Relaxed surfaces of GeGa4Al12As15 (R3m)

Miller indices refer to the conventional cell with roughly a = 16.1 Å, c = 9.8 Å. A slab's termination, or an adsorbate's site, needn't be the most stable one. Unless it was free, the lattice is the bulk crystal's, which may come from another functional.

A (10-11) slab (12 Al, 15 As, 4 Ga and 1 Ge atoms), relaxed in RPBE with the first 16 atoms held:
32
Lattice="10.0249 0 0 -3.3424 9.4513 0 0 0 20.1057" pbc="T T F"
As 6.602 2.103 5.558
As -0.218 6.925 5.558
As 6.556 9.272 5.559
Ge 3.365 4.759 5.661
Al 5.736 4.278 6.202
Al 2.121 6.834 6.202
Al 8.937 1.954 6.275
Al -1.137 9.077 6.275
Ga 2.528 3.575 7.742
As 3.341 1.174 7.799
Al 5.842 1.189 7.793
As -0.007 3.542 7.799
Al -0.827 5.904 7.793
As 6.696 5.9 7.796
As 3.33 8.28 7.796
Ga 5.846 8.268 7.784
As 6.692 2.389 9.827
As 0.021 7.105 9.827
As 0.013 0.018 9.852
Al 2.532 0.03 9.923
Al -0.816 2.397 9.923
As 3.36 4.752 9.864
Al 5.867 4.764 9.929
Al 2.535 7.12 9.929
Ga 5.597 0.836 11.412
Al 2.249 3.181 11.373
Ga -1.078 5.556 11.412
Al 5.59 7.906 11.386
As 3.226 1.037 12.107
As -0.098 3.387 12.107
As 6.577 5.766 12.114
As 3.243 8.124 12.114

A (11-20) slab (12 Al, 15 As, 4 Ga and 1 Ge atoms), relaxed in RPBE with the first 16 atoms held:
32
Lattice="10.0227 0 0 -3.3409 9.4518 0 0 0 20.0847" pbc="T T F"
Al 0.832 1.181 9.016
As 3.341 1.181 9.015
As -0.005 3.547 9.031
Al 7.516 3.536 9.013
Al 4.175 5.914 9.011
As 6.677 5.893 9.011
Al 0.83 8.272 9.014
As 3.33 8.268 9.02
As -0.005 0.011 11.072
Al 7.516 0.001 11.054
Ga 4.18 2.367 11.07
As 6.694 2.364 11.064
Al 0.834 4.727 11.072
As 3.336 4.737 11.053
Ga -2.502 7.093 11.056
As 0.013 7.09 11.061
As 6.765 2.621 6.779
As 3.487 4.915 6.8
As 0.208 7.262 6.776
Ge -3.327 9.446 6.912
Ga 7.664 0.429 7.382
Al -2.133 7.343 7.426
Al 4.438 2.779 7.515
Ga 1.13 5.092 7.474
Al 1.113 1.573 12.598
Al 7.799 3.942 12.59
Al 4.454 6.3 12.591
Al 1.115 8.669 12.589
As 3.468 1.363 13.291
As 0.132 3.729 13.27
As 6.808 6.087 13.284
As 3.471 8.454 13.261

A (11-20) slab (12 Al, 15 As, 4 Ga and 1 Ge atoms), relaxed in RPBE with the first 16 atoms held:
32
Lattice="10.0227 0 0 -3.3409 9.4518 0 0 0 20.0847" pbc="T T F"
As 6.765 2.621 5.529
As 0.208 7.262 5.526
As 3.487 4.915 5.55
Ge -3.327 9.446 5.662
Ga 7.664 0.429 6.132
Ga 1.13 5.092 6.224
Al -2.133 7.343 6.176
Al 4.438 2.779 6.265
Al 0.832 1.181 7.766
As 3.341 1.181 7.765
As -0.005 3.547 7.781
Al 7.516 3.536 7.763
Al 4.175 5.914 7.761
As 6.677 5.893 7.761
Al 0.83 8.272 7.764
As 3.33 8.268 7.77
As 6.695 2.343 9.819
As 3.329 4.73 9.816
As -0.002 7.079 9.816
As 6.66 9.445 9.835
Ga 4.166 2.338 9.903
Al 0.809 4.698 9.904
Ga 7.493 7.061 9.903
Al 4.147 9.408 9.901
Al 1.09 1.544 11.373
Al 7.781 3.905 11.369
Al 4.43 6.272 11.378
Al 1.091 8.637 11.367
As 3.44 1.325 12.099
As 0.109 3.694 12.083
As 6.779 6.04 12.103
As 3.439 8.416 12.088
